Relaxed structures from a DFT study of the coincidence interface of C54 TiSi2(001) with two sheets of graphene

They can include metastable forms and reference structures, such as a clean host or a free molecule. Learned potentials proposed many of the starting structures, and made any amorphous part.

A slab (C48Si24Ti12), relaxed in r2SCAN+rVV10 with the first 24 atoms held:
84
Lattice="7.103 4.1253 0 -7.1453 4.1253 0 0 0 24.3259" pbc="T T F"
C 0 0 18.335
C -2.382 1.375 18.335
C -0.007 1.375 18.335
C 2.368 1.375 18.335
C -3.573 2.063 18.335
C -1.198 2.063 18.335
C 1.177 2.063 18.335
C 3.552 2.063 18.335
C -5.954 3.438 18.335
C -3.58 3.438 18.335
C -1.205 3.438 18.335
C 1.17 3.438 18.335
C 3.544 3.438 18.335
C 5.919 3.438 18.335
C -4.771 4.125 18.335
C -2.396 4.125 18.335
C -0.021 4.125 18.335
C 2.354 4.125 18.335
C 4.728 4.125 18.335
C -2.403 5.5 18.335
C -0.028 5.5 18.335
C 2.347 5.5 18.335
C -1.219 6.188 18.335
C 1.156 6.188 18.335
Si 0.534 1.416 5.336
Ti -1.813 2.94 5.318
Ti 2.903 2.945 5.339
Si -4.209 4.247 5.254
Si 0.602 4.477 5.31
Si 5.273 4.473 5.337
Si -1.941 5.539 5.309
Si 2.87 5.767 5.254
Ti 0.476 7.074 5.318
Ti 0.55 2.952 7.38
Si -1.821 4.341 7.44
Si 2.916 4.38 7.412
Si -4.252 5.635 7.411
Si 0.485 5.675 7.441
Ti -1.886 7.063 7.38
Si -1.859 1.559 7.466
Ti -4.219 2.945 7.46
Si -6.581 4.331 7.465
Si 1.754 2.272 9.546
Si 4.056 3.619 9.546
Ti -0.647 0.883 9.634
Si -3.003 2.273 9.59
Si -5.436 3.618 9.589
Si -0.668 3.611 9.554
Ti -3.044 5.001 9.608
Ti 1.708 5.015 9.609
Si -0.668 6.406 9.555
Si -0.627 2.419 11.669
Si 4.117 2.396 11.659
Si -3.069 3.507 11.691
Si 1.689 3.495 11.662
Ti -5.422 5.013 11.712
Ti -0.669 5.008 11.698
Ti 4.084 5.004 11.712
Si 1.731 6.512 11.687
Si -0.713 7.597 11.673
C 1.133 0.662 15.007
C -0.057 1.352 15.028
C 2.32 1.352 15.017
C -2.439 2.727 15.045
C -0.064 2.725 15.049
C 2.31 2.726 15.042
C -1.254 3.412 15.045
C 3.496 3.412 15.04
C 5.87 3.413 15.049
C -3.636 4.787 15.044
C -1.263 4.788 15.024
C 1.113 4.787 15.045
C 3.486 4.788 15.013
C 5.863 4.787 15.028
C -2.453 5.477 15.046
C -0.076 5.477 15.028
C 2.297 5.477 15.043
C 4.673 5.477 15.014
C -0.085 6.852 15.046
C 1.1 7.537 15.041
C 4.685 2.725 15.053
C -3.629 3.413 15.058
C 1.121 3.413 15.053
C 2.289 6.85 15.057

A slab (C48Si26Ti13), relaxed in r2SCAN+rVV10 with the first 24 atoms held:
87
Lattice="7.103 4.1253 0 -7.1453 4.1253 0 0 0 24.3259" pbc="T T F"
C 0 0 18.335
C -1.191 0.688 18.335
C 1.184 0.688 18.335
C -3.573 2.063 18.335
C -1.198 2.063 18.335
C 1.177 2.063 18.335
C 3.552 2.063 18.335
C -4.764 2.75 18.335
C -2.389 2.75 18.335
C -0.014 2.75 18.335
C 2.361 2.75 18.335
C 4.735 2.75 18.335
C -4.771 4.125 18.335
C -2.396 4.125 18.335
C -0.021 4.125 18.335
C 2.354 4.125 18.335
C 4.728 4.125 18.335
C -3.587 4.813 18.335
C -1.212 4.813 18.335
C 1.163 4.813 18.335
C 3.537 4.813 18.335
C -1.219 6.188 18.335
C 1.156 6.188 18.335
C -0.035 6.875 18.335
Si 0.1 1.368 3.986
Ti -2.296 2.695 4.013
Ti 2.522 2.687 3.997
Si 0.123 3.977 3.952
Si 4.904 4.24 4.037
Si -2.274 5.294 4.031
Si 2.381 5.306 4.014
Ti 0.067 6.83 4.028
Si -4.644 4.207 4.059
Ti -4.643 2.681 6.11
Si -6.99 4.119 6.142
Si 2.55 4.07 6.14
Si 0.077 5.396 6.096
Ti -2.26 6.826 6.084
Ti 0.116 2.705 6.173
Si -2.244 4.081 6.161
Si -4.686 5.439 6.173
Si 4.805 5.435 6.176
Ti 1.293 4.75 8.225
Ti -1.058 0.644 8.306
Si -3.406 2.048 8.328
Si 1.355 2.072 8.298
Si 3.691 3.343 8.317
Si -1.142 3.389 8.308
Ti -3.471 4.751 8.307
Si -1.094 6.096 8.258
Si 1.24 7.446 8.263
Si -0.877 7.364 10.304
Si -0.773 2.144 10.362
Si 1.352 3.43 10.441
Ti -5.835 4.745 10.385
Si 1.318 6.101 10.414
Si 3.408 2.015 10.501
Si -3.738 3.379 10.5
Ti 3.748 4.749 10.489
Ti -1.14 4.764 10.517
Si -2.223 2.632 12.058
Si -2.232 6.877 12.084
Ti -3.299 4.756 12.771
C -4.803 4.058 14.738
C -4.811 5.445 14.733
C 1.135 2.008 14.808
C 1.105 7.495 14.822
C -0.043 1.315 14.94
C -3.613 3.37 14.905
C 1.134 3.376 14.933
C -3.626 6.133 14.92
C 1.121 6.127 14.946
C 3.51 3.382 15.046
C -2.425 4.062 15.037
C 2.323 4.065 14.984
C 2.314 5.437 14.983
C 3.498 6.12 15.031
C -0.077 8.187 14.953
C -1.224 2 15.105
C -1.23 3.372 15.115
C -0.049 4.062 15.071
C -2.434 5.441 15.051
C -0.058 5.441 15.084
C -1.243 6.131 15.142
C -1.253 7.503 15.132
C 4.694 4.065 15.165
C 4.685 5.438 15.151

A slab (C48Si28Ti14), relaxed in r2SCAN+rVV10 with the first 24 atoms held:
90
Lattice="7.103 4.1253 0 -7.1453 4.1253 0 0 0 24.3259" pbc="T T F"
C 0 0 18.335
C -2.382 1.375 18.335
C -0.007 1.375 18.335
C 2.368 1.375 18.335
C -3.573 2.063 18.335
C -1.198 2.063 18.335
C 1.177 2.063 18.335
C 3.552 2.063 18.335
C -5.954 3.438 18.335
C -3.58 3.438 18.335
C -1.205 3.438 18.335
C 1.17 3.438 18.335
C 3.544 3.438 18.335
C 5.919 3.438 18.335
C -4.771 4.125 18.335
C -2.396 4.125 18.335
C -0.021 4.125 18.335
C 2.354 4.125 18.335
C 4.728 4.125 18.335
C -2.403 5.5 18.335
C -0.028 5.5 18.335
C 2.347 5.5 18.335
C -1.219 6.188 18.335
C 1.156 6.188 18.335
Si -0.263 1.351 3.379
Ti 2.16 2.644 3.411
Ti -2.651 2.654 3.404
Si -0.23 3.957 3.381
Si 4.558 4.176 3.42
Si 2.04 5.266 3.405
Ti -0.272 6.775 3.423
Si -5.007 4.172 3.453
Si -2.626 5.237 3.453
Ti 4.519 2.652 5.486
Si 2.164 4.042 5.537
Si 6.897 4.073 5.524
Si -0.293 5.367 5.528
Si 4.456 5.387 5.544
Ti 2.093 6.77 5.494
Si 2.111 1.278 5.584
Ti -0.236 2.652 5.594
Si -2.598 4.018 5.581
Si 0.972 1.99 7.735
Si -1.468 3.319 7.728
Si 3.31 3.331 7.653
Ti -3.822 4.688 7.706
Ti 0.924 4.722 7.655
Ti 5.676 4.702 7.673
Si -1.42 6.118 7.688
Si 3.323 6.105 7.658
Si 0.868 7.431 7.669
Si -1.405 1.932 9.793
Si 3.418 2.052 9.785
Si 0.993 3.423 9.81
Ti 3.307 4.716 9.793
Si 0.861 6.158 9.797
Si -3.98 3.163 9.871
Ti -6.087 4.726 9.852
Ti -1.496 4.698 9.868
Si -1.32 7.443 9.889
Si -3.654 4.757 11.674
Si -0.424 1.066 11.849
Si -0.253 3.559 11.819
Si 4.558 3.873 11.847
Ti -2.587 2.495 11.925
Ti 2.189 2.737 11.948
C -3.514 2.097 14.841
C -4.71 2.788 14.876
C -2.326 2.787 14.945
C 2.421 2.781 14.911
C 2.41 4.16 14.862
C 1.218 4.85 14.921
C 3.601 4.844 14.901
C 1.232 2.093 14.996
C -4.714 4.158 14.979
C -2.338 4.162 15.041
C 0.036 4.161 15.036
C -5.904 4.844 15.048
C -3.528 4.847 15.034
C -3.533 6.22 15.036
C 1.208 6.224 14.95
C -1.134 0.721 15.137
C -1.139 2.095 15.067
C 0.045 2.785 15.057
C 4.792 2.785 15.132
C -7.088 4.157 15.137
C 4.782 4.16 15.084
C -1.153 4.849 15.11
C 0.025 6.908 15.111
C -1.162 6.222 15.162

A slab (C48Si20Ti10), relaxed in r2SCAN+rVV10 with the first 24 atoms held:
78
Lattice="7.103 4.1253 0 -7.1453 4.1253 0 0 0 24.3259" pbc="T T F"
C 0 0 18.335
C -2.382 1.375 18.335
C -0.007 1.375 18.335
C 2.368 1.375 18.335
C -3.573 2.063 18.335
C -1.198 2.063 18.335
C 1.177 2.063 18.335
C 3.552 2.063 18.335
C -5.954 3.438 18.335
C -3.58 3.438 18.335
C -1.205 3.438 18.335
C 1.17 3.438 18.335
C 3.544 3.438 18.335
C 5.919 3.438 18.335
C -4.771 4.125 18.335
C -2.396 4.125 18.335
C -0.021 4.125 18.335
C 2.354 4.125 18.335
C 4.728 4.125 18.335
C -2.403 5.5 18.335
C -0.028 5.5 18.335
C 2.347 5.5 18.335
C -1.219 6.188 18.335
C 1.156 6.188 18.335
Si 0.477 2.915 6.114
Si 2.711 4.277 6.099
Ti -1.961 1.384 6.232
Si -4.366 2.747 6.182
Si -6.767 3.936 6.246
Ti -4.383 5.494 6.237
Ti 0.302 5.524 6.178
Si -2.059 3.962 6.28
Si -2.04 7.059 6.301
Ti 0.401 1.387 8.209
Si 2.77 2.849 8.262
Si 0.333 4.107 8.254
Ti -2.055 5.502 8.33
Si -1.954 2.762 8.421
Si -4.425 4.095 8.384
Ti 2.724 5.531 8.352
Si 0.352 6.872 8.42
Si 5.053 4.159 8.454
Si -0.636 2.113 10.442
Ti 1.535 3.455 10.421
Si -0.623 4.791 10.436
Si -5.652 4.813 10.486
Si 3.661 4.834 10.549
Si -3.57 6.121 10.463
Si 1.48 6.182 10.538
Ti -3.158 3.426 10.593
Ti -0.906 7.573 10.596
Si -2.054 5.489 12.097
Si -1.982 1.432 12.161
Ti 3.91 3.426 12.694
C 2.354 2.734 14.708
C 2.347 4.121 14.713
C 1.16 2.045 14.822
C 1.148 4.808 14.803
C -0.03 4.115 14.941
C 3.532 4.807 14.905
C -3.6 6.172 14.871
C 1.145 6.176 14.934
C -0.021 2.737 14.965
C -4.778 4.113 14.959
C -5.971 4.803 14.951
C -3.593 4.797 14.995
C 3.522 6.181 15.026
C -2.414 6.865 15.031
C 2.335 6.865 14.961
C -2.407 4.113 15.129
C 4.722 4.116 15.064
C -1.213 4.801 15.097
C -1.219 6.174 15.124
C -0.036 6.863 15.092
C -0.045 8.242 15.114
C -1.199 2.053 15.153
C -2.398 2.74 15.157
C 5.913 4.805 15.181

A slab (C48Si20Ti10), relaxed in r2SCAN+rVV10 with the first 24 atoms held:
78
Lattice="7.103 4.1253 0 -7.1453 4.1253 0 0 0 24.3259" pbc="T T F"
C 0 0 18.335
C -2.382 1.375 18.335
C -0.007 1.375 18.335
C 2.368 1.375 18.335
C -3.573 2.063 18.335
C -1.198 2.063 18.335
C 1.177 2.063 18.335
C 3.552 2.063 18.335
C -5.954 3.438 18.335
C -3.58 3.438 18.335
C -1.205 3.438 18.335
C 1.17 3.438 18.335
C 3.544 3.438 18.335
C 5.919 3.438 18.335
C -4.771 4.125 18.335
C -2.396 4.125 18.335
C -0.021 4.125 18.335
C 2.354 4.125 18.335
C 4.728 4.125 18.335
C -2.403 5.5 18.335
C -0.028 5.5 18.335
C 2.347 5.5 18.335
C -1.219 6.188 18.335
C 1.156 6.188 18.335
Si -0.034 0.12 6.064
Ti 2.395 1.404 6.103
Si -0.022 2.692 6.063
Si -4.792 2.934 6.14
Si 4.779 2.962 6.137
Si -2.408 4.007 6.14
Si 2.268 3.977 6.137
Ti -0.049 5.532 6.128
Ti 4.652 5.536 6.104
Si -0.052 4.121 8.237
Ti -2.381 5.541 8.176
Ti 2.282 5.524 8.175
Si -0.046 6.943 8.238
Ti -0.029 1.407 8.281
Si 2.403 2.75 8.3
Si -2.411 2.789 8.279
Si -4.791 4.151 8.28
Si 4.644 4.19 8.3
Si -1.183 2.299 10.332
Si -6.018 4.641 10.331
Ti 1.191 3.4 10.44
Ti 5.857 3.538 10.44
Si -1.118 4.878 10.376
Si 3.276 4.864 10.421
Si -3.377 6.204 10.42
Si 1.02 6.186 10.377
Ti -3.601 3.47 10.489
Si -2.383 1.506 12.079
Si -4.817 5.431 12.079
Ti 3.521 3.471 12.564
C 1.128 4.841 14.833
C -1.244 6.208 14.833
C 4.708 2.774 14.855
C -0.054 4.147 14.903
C 2.32 4.149 14.858
C -1.243 4.834 14.909
C 1.127 6.214 14.906
C -0.062 6.902 14.898
C -0.03 0.022 15.049
C 3.52 2.08 14.974
C 2.327 2.771 14.967
C 4.702 4.152 14.964
C 3.509 4.843 14.967
C -1.216 0.712 15.082
C 1.154 0.711 15.129
C -3.606 2.09 15.103
C -1.228 2.086 15.131
C 1.142 2.086 15.084
C -4.794 2.774 15.072
C -2.419 2.776 15.146
C -0.044 2.776 15.053
C -4.8 4.147 15.147
C -2.425 4.15 15.076
C -3.613 4.834 15.108

A slab (C48Si22Ti11), relaxed in r2SCAN+rVV10 with the first 24 atoms held:
81
Lattice="7.103 4.1253 0 -7.1453 4.1253 0 0 0 24.3259" pbc="T T F"
C 0 0 18.335
C -2.382 1.375 18.335
C -0.007 1.375 18.335
C 2.368 1.375 18.335
C -3.573 2.063 18.335
C -1.198 2.063 18.335
C 1.177 2.063 18.335
C 3.552 2.063 18.335
C -5.954 3.438 18.335
C -3.58 3.438 18.335
C -1.205 3.438 18.335
C 1.17 3.438 18.335
C 3.544 3.438 18.335
C 5.919 3.438 18.335
C -4.771 4.125 18.335
C -2.396 4.125 18.335
C -0.021 4.125 18.335
C 2.354 4.125 18.335
C 4.728 4.125 18.335
C -2.403 5.5 18.335
C -0.028 5.5 18.335
C 2.347 5.5 18.335
C -1.219 6.188 18.335
C 1.156 6.188 18.335
Si 2.047 1.451 5.528
Ti -0.366 2.758 5.546
Ti 4.469 2.757 5.537
Si 2.065 4.091 5.488
Si 4.358 5.336 5.531
Ti 2.024 6.917 5.549
Si -0.24 0.181 5.572
Si -2.705 4.312 5.558
Si -0.346 5.34 5.56
Ti -2.749 2.769 7.561
Si 2.009 5.486 7.624
Ti -0.322 6.885 7.602
Si -0.362 1.402 7.719
Ti 2.073 2.769 7.706
Si -0.284 4.125 7.71
Si 4.435 4.122 7.676
Si -5.065 4.2 7.695
Si -2.748 5.516 7.728
Si 5.66 3.396 9.734
Si -1.702 2.104 9.781
Si -3.969 3.469 9.815
Si 0.967 3.504 9.805
Ti -1.49 4.76 9.844
Ti 3.216 4.882 9.788
Si 0.964 6.301 9.821
Ti 0.789 0.751 9.883
Si -3.895 6.007 9.967
Si -0.347 2.752 11.583
Si 3.087 3.365 11.837
Ti 5.441 4.725 11.84
Si -1.835 6.286 11.788
Si 0.393 7.37 11.892
Ti 0.94 4.869 11.97
C -2.443 2.749 14.908
C 1.107 4.806 14.93
C 3.483 4.805 14.944
C 2.296 5.498 14.91
C 4.668 5.496 14.881
C -0.056 1.371 15.021
C -0.068 2.744 15.014
C -3.633 3.437 14.981
C -1.259 3.434 14.979
C 1.118 3.429 15.021
C -1.269 4.807 15.047
C 5.861 4.805 14.951
C -0.084 5.497 15.011
C 2.286 6.874 14.963
C 1.131 0.683 15.092
C 2.315 1.371 15.142
C 2.306 2.746 15.116
C 4.68 2.746 15.13
C 3.491 3.436 15.09
C 5.866 3.431 15.068
C -3.641 4.807 15.108
C -2.457 5.496 15.127
C -0.089 6.871 15.071
C 1.097 7.559 15.052

A slab (C48Si22Ti11), relaxed in r2SCAN+rVV10 with the first 24 atoms held:
81
Lattice="7.103 4.1253 0 -7.1453 4.1253 0 0 0 24.3259" pbc="T T F"
C 0 0 18.335
C -2.382 1.375 18.335
C -0.007 1.375 18.335
C 2.368 1.375 18.335
C -3.573 2.063 18.335
C -1.198 2.063 18.335
C 1.177 2.063 18.335
C 3.552 2.063 18.335
C -5.954 3.438 18.335
C -3.58 3.438 18.335
C -1.205 3.438 18.335
C 1.17 3.438 18.335
C 3.544 3.438 18.335
C 5.919 3.438 18.335
C -4.771 4.125 18.335
C -2.396 4.125 18.335
C -0.021 4.125 18.335
C 2.354 4.125 18.335
C 4.728 4.125 18.335
C -2.403 5.5 18.335
C -0.028 5.5 18.335
C 2.347 5.5 18.335
C -1.219 6.188 18.335
C 1.156 6.188 18.335
Si -3.582 3.261 5.461
Si 1.21 3.518 5.517
Si -1.288 4.565 5.516
Si 3.505 4.82 5.462
Ti -3.612 6.104 5.547
Ti -1.162 1.966 5.56
Si 5.892 3.527 5.597
Si -5.968 4.556 5.597
Ti 1.084 6.117 5.561
Ti 1.201 1.993 7.599
Si 3.514 3.44 7.628
Si -3.591 4.642 7.626
Ti -1.277 6.09 7.599
Si -1.226 3.367 7.675
Si 1.147 4.717 7.676
Ti 3.512 6.104 7.683
Si 5.852 4.72 7.76
Si 1.174 7.489 7.761
Si -0.031 2.665 9.705
Si -0.048 5.42 9.709
Si 4.597 2.679 9.762
Si -4.634 2.857 9.813
Si 4.553 5.223 9.81
Si -4.668 5.402 9.759
Ti 2.229 3.989 9.923
Ti -2.307 4.091 9.923
Ti -0.06 8.168 9.984
Si -1.317 1.826 11.639
Si 1.23 6.267 11.648
Si 1.247 1.825 11.705
Si -1.317 6.267 11.715
Ti -0.039 4.04 11.9
Ti -0.063 8.186 12.937
C -0.026 1.329 14.994
C -2.413 2.7 15.027
C -0.034 2.706 15.021
C 2.344 2.699 15.05
C -3.597 3.387 15.03
C -1.225 3.389 15.036
C 1.152 3.389 15.047
C 3.524 3.387 15.047
C -5.976 4.765 14.987
C -3.606 4.764 15.043
C 1.143 4.762 15.05
C 3.516 4.764 15.033
C 5.886 4.765 14.978
C -0.047 5.445 15.048
C -4.788 5.455 15.024
C 2.331 5.451 15.041
C 4.694 5.455 15.004
C -2.438 6.821 15.039
C -0.055 6.822 15.016
C 2.328 6.821 15.015
C -1.25 7.511 15.002
C 1.136 7.51 14.989
C -1.233 4.762 15.059
C -2.425 5.451 15.062

A slab (C48Si24Ti12), relaxed in r2SCAN+rVV10 with the first 24 atoms held:
84
Lattice="7.103 4.1253 0 -7.1453 4.1253 0 0 0 24.3259" pbc="T T F"
C 0 0 18.335
C -2.382 1.375 18.335
C -0.007 1.375 18.335
C 2.368 1.375 18.335
C -3.573 2.063 18.335
C -1.198 2.063 18.335
C 1.177 2.063 18.335
C 3.552 2.063 18.335
C -5.954 3.438 18.335
C -3.58 3.438 18.335
C -1.205 3.438 18.335
C 1.17 3.438 18.335
C 3.544 3.438 18.335
C 5.919 3.438 18.335
C -4.771 4.125 18.335
C -2.396 4.125 18.335
C -0.021 4.125 18.335
C 2.354 4.125 18.335
C 4.728 4.125 18.335
C -2.403 5.5 18.335
C -0.028 5.5 18.335
C 2.347 5.5 18.335
C -1.219 6.188 18.335
C 1.156 6.188 18.335
Si -5.516 4.405 5.343
Si -0.723 1.635 5.424
Ti -3.106 3.125 5.384
Ti 1.593 3.171 5.428
Si -0.752 4.675 5.446
Si -3.24 5.732 5.399
Si 1.562 5.942 5.391
Ti -0.82 7.266 5.447
Si 4.023 4.68 5.451
Si 1.59 1.729 7.466
Ti -0.753 3.141 7.498
Ti 3.972 3.137 7.471
Si -3.082 4.505 7.517
Si 6.353 4.522 7.588
Si 1.618 4.592 7.55
Si -0.797 5.877 7.61
Si 3.922 5.88 7.585
Ti 1.588 7.267 7.583
Si 0.442 2.505 9.649
Si 2.738 3.689 9.61
Ti -4.319 5.231 9.628
Si -4.244 2.633 9.708
Si -1.94 3.737 9.705
Si -6.624 3.967 9.671
Ti 5.143 5.164 9.744
Si -2.047 6.549 9.654
Ti 0.427 5.256 9.794
Si 2.751 5.188 11.479
Si -0.655 7.202 11.496
Si 0.302 3.699 11.736
Si 2.872 2.419 11.845
Ti -2.034 5.127 11.814
Ti 0.459 1.207 11.869
Si -1.91 2.492 11.893
Si -4.453 4.05 11.876
Ti 4.689 4.211 12.863
C -2.387 6.849 14.848
C 0.028 1.356 14.946
C -1.187 4.785 14.918
C 5.938 4.789 14.88
C -2.382 5.466 14.888
C -1.195 7.536 14.877
C -2.367 2.734 15.037
C 0.012 2.727 15.012
C -1.181 3.414 14.997
C 3.564 3.415 14.957
C -5.936 4.789 15.049
C 3.556 4.791 15.024
C 0.001 5.478 14.982
C 4.743 5.481 14.967
C -0.003 6.848 14.975
C 2.379 2.723 15.061
C -3.553 3.416 15.122
C 1.195 3.414 15.077
C -3.561 4.787 15.051
C 1.185 4.791 15.084
C -4.752 5.479 15.088
C 2.365 5.482 15.125
C 1.172 7.536 15.089
C 2.361 6.852 15.158

A slab (C48Si24Ti12), relaxed in r2SCAN+rVV10 with the first 24 atoms held:
84
Lattice="7.103 4.1253 0 -7.1453 4.1253 0 0 0 24.3259" pbc="T T F"
C 0 0 18.335
C -2.382 1.375 18.335
C -0.007 1.375 18.335
C 2.368 1.375 18.335
C -3.573 2.063 18.335
C -1.198 2.063 18.335
C 1.177 2.063 18.335
C 3.552 2.063 18.335
C -5.954 3.438 18.335
C -3.58 3.438 18.335
C -1.205 3.438 18.335
C 1.17 3.438 18.335
C 3.544 3.438 18.335
C 5.919 3.438 18.335
C -4.771 4.125 18.335
C -2.396 4.125 18.335
C -0.021 4.125 18.335
C 2.354 4.125 18.335
C 4.728 4.125 18.335
C -2.403 5.5 18.335
C -0.028 5.5 18.335
C 2.347 5.5 18.335
C -1.219 6.188 18.335
C 1.156 6.188 18.335
Si -1.239 4.827 5.228
Si -1.215 7.426 5.229
Ti -1.204 2.001 5.309
Si -3.505 3.525 5.282
Si 1.165 3.525 5.312
Si -6.049 4.598 5.283
Si 3.527 4.604 5.313
Ti -3.633 6.131 5.293
Ti 1.18 6.121 5.292
Ti 1.15 1.993 7.359
Si -1.194 3.435 7.384
Si 3.559 3.388 7.44
Si -3.627 4.728 7.413
Si 1.132 4.739 7.44
Si 5.885 4.691 7.384
Ti -1.228 6.126 7.437
Ti 3.541 6.133 7.361
Si 1.173 7.523 7.413
Si -0.057 2.675 9.523
Si -4.774 5.458 9.532
Si 4.749 5.451 9.525
Si 2.32 6.794 9.532
Ti -2.401 4.069 9.577
Ti 2.345 4.063 9.606
Si -0.008 5.453 9.568
Si -2.446 6.797 9.568
Ti -0.053 8.181 9.578
Si -0.001 1.432 11.637
Si 2.326 2.537 11.644
Si -2.415 2.57 11.639
Si 2.361 5.589 11.643
Ti -4.779 4.063 11.686
Ti -0.026 4.058 11.696
Ti 4.717 4.066 11.696
Si -2.385 5.544 11.665
Si -0.075 6.705 11.665
C 1.139 0.677 15.028
C -0.05 1.365 15.028
C 2.325 1.366 15.03
C -2.433 2.739 15.03
C -0.058 2.739 15.02
C 2.317 2.739 15.021
C 4.691 2.739 15.032
C -3.622 3.427 15.029
C -1.248 3.428 15.029
C 1.128 3.427 15.014
C 3.501 3.427 15.019
C 5.877 3.427 15.033
C -3.63 4.802 15.033
C -1.257 4.802 15.038
C 1.119 4.803 15.018
C 3.493 4.802 15.016
C 5.868 4.802 15.025
C -2.445 5.49 15.043
C -0.071 5.491 15.036
C 2.304 5.491 15.022
C 4.679 5.491 15.024
C -0.079 6.864 15.04
C 2.295 6.864 15.026
C 1.105 7.553 15.031

A slab (C48Si26Ti13), relaxed in r2SCAN+rVV10 with the first 24 atoms held:
87
Lattice="7.103 4.1253 0 -7.1453 4.1253 0 0 0 24.3259" pbc="T T F"
C 0 0 18.335
C -2.382 1.375 18.335
C -0.007 1.375 18.335
C 2.368 1.375 18.335
C -3.573 2.063 18.335
C -1.198 2.063 18.335
C 1.177 2.063 18.335
C 3.552 2.063 18.335
C -5.954 3.438 18.335
C -3.58 3.438 18.335
C -1.205 3.438 18.335
C 1.17 3.438 18.335
C 3.544 3.438 18.335
C 5.919 3.438 18.335
C -4.771 4.125 18.335
C -2.396 4.125 18.335
C -0.021 4.125 18.335
C 2.354 4.125 18.335
C 4.728 4.125 18.335
C -2.403 5.5 18.335
C -0.028 5.5 18.335
C 2.347 5.5 18.335
C -1.219 6.188 18.335
C 1.156 6.188 18.335
Ti -2.412 4.086 4.033
Ti 2.311 4.093 4.04
Ti 7.033 4.099 4.033
Si -4.798 5.398 4.007
Si -0.003 5.592 4.043
Si -2.521 6.72 4.042
Si 2.273 6.913 4.007
Si -2.419 1.476 4.076
Si -0.064 2.584 4.076
Si 2.287 2.669 6.141
Ti -0.057 4.096 6.141
Ti 4.677 4.089 6.142
Si 2.333 5.517 6.141
Si 0 1.342 6.204
Si -2.483 2.718 6.204
Ti -4.814 4.093 6.219
Si -2.403 5.487 6.165
Si -0.123 6.825 6.165
Ti -1.241 2.031 8.306
Ti 3.506 2.047 8.296
Si 1.174 3.419 8.304
Si -1.278 4.787 8.316
Si 3.446 4.768 8.305
Ti 1.114 6.141 8.296
Si -1.247 7.525 8.316
Si -3.578 3.469 8.379
Si -6.05 4.718 8.379
Si -1.053 3.466 10.355
Si 5.671 4.721 10.355
Ti 1.093 1.976 10.496
Ti -3.576 2.087 10.497
Si 3.433 3.52 10.451
Si 1.186 4.666 10.451
Si -3.783 4.973 10.478
Ti -1.263 6.156 10.535
Si 1.258 7.341 10.48
Si -2.352 4.129 12.085
Si 6.971 4.059 12.085
Ti -4.815 4.103 12.677
C 2.317 1.358 14.848
C 2.31 2.736 14.833
C 2.297 5.471 14.833
C 2.289 6.85 14.846
C 1.117 3.419 14.907
C 3.498 3.417 14.911
C 1.109 4.791 14.911
C 3.489 4.789 14.905
C 1.127 0.668 14.954
C -3.623 3.415 14.957
C -3.632 4.794 14.956
C 1.093 7.54 14.959
C -0.06 1.358 15.08
C -2.437 2.725 15.083
C -0.064 2.73 15.056
C 4.683 2.729 15.069
C -1.254 3.416 15.134
C 5.869 3.415 15.142
C -1.262 4.793 15.143
C 5.86 4.792 15.131
C -2.45 5.484 15.096
C -0.077 5.479 15.07
C 4.67 5.478 15.055
C -0.088 6.849 15.097

A slab (C48Si26Ti13), relaxed in r2SCAN+rVV10 with the first 24 atoms held:
87
Lattice="7.103 4.1253 0 -7.1453 4.1253 0 0 0 24.3259" pbc="T T F"
C 0 0 18.335
C -1.191 0.688 18.335
C 1.184 0.688 18.335
C -3.573 2.063 18.335
C -1.198 2.063 18.335
C 1.177 2.063 18.335
C 3.552 2.063 18.335
C -4.764 2.75 18.335
C -2.389 2.75 18.335
C -0.014 2.75 18.335
C 2.361 2.75 18.335
C 4.735 2.75 18.335
C -4.771 4.125 18.335
C -2.396 4.125 18.335
C -0.021 4.125 18.335
C 2.354 4.125 18.335
C 4.728 4.125 18.335
C -3.587 4.813 18.335
C -1.212 4.813 18.335
C 1.163 4.813 18.335
C 3.537 4.813 18.335
C -1.219 6.188 18.335
C 1.156 6.188 18.335
C -0.035 6.875 18.335
Si 0.089 4.053 3.949
Si 0.066 1.444 3.983
Ti -2.33 2.773 4.012
Ti 2.488 2.764 3.996
Si 4.871 4.317 4.034
Si -2.305 5.371 4.03
Si 2.345 5.381 4.013
Ti 0.033 6.907 4.026
Si -4.678 4.286 4.059
Si 0.123 0.072 6.139
Ti -4.675 2.758 6.108
Si 2.518 4.147 6.138
Si 0.045 5.473 6.094
Ti -2.292 6.903 6.082
Si -2.331 1.386 6.174
Ti 0.084 2.782 6.171
Si -2.277 4.158 6.16
Si -4.718 5.516 6.172
Ti 1.261 4.826 8.224
Ti -1.09 0.721 8.304
Si -3.438 2.125 8.326
Si 1.322 2.148 8.296
Si 3.66 3.418 8.316
Si -1.174 3.466 8.305
Ti -3.503 4.828 8.306
Si -1.126 6.173 8.256
Si 1.207 7.523 8.261
Si -0.908 7.441 10.3
Si -0.803 2.22 10.358
Si 1.322 3.505 10.439
Ti -5.867 4.821 10.384
Si 1.289 6.18 10.412
Si 3.378 2.09 10.501
Si -3.767 3.458 10.499
Ti -1.169 4.841 10.515
Ti 3.717 4.826 10.488
Si -2.252 2.706 12.056
Si -2.261 6.954 12.082
Ti -3.319 4.831 12.773
C 2.331 1.39 14.738
C -4.807 4.127 14.743
C 1.131 2.078 14.808
C 1.102 7.564 14.821
C -0.047 1.385 14.936
C 3.515 2.078 14.926
C -3.617 3.439 14.909
C 1.13 3.445 14.931
C 1.117 6.197 14.944
C -2.429 4.132 15.037
C 2.319 4.135 14.987
C 7.064 4.131 14.95
C 2.31 5.507 14.985
C 3.494 6.19 15.034
C -1.228 2.07 15.101
C -1.234 3.442 15.11
C 5.888 3.447 15.129
C 3.506 3.452 15.051
C -0.053 4.132 15.065
C -2.438 5.51 15.051
C -0.062 5.51 15.078
C -1.246 6.2 15.138
C 4.69 4.135 15.166
C 4.682 5.507 15.151
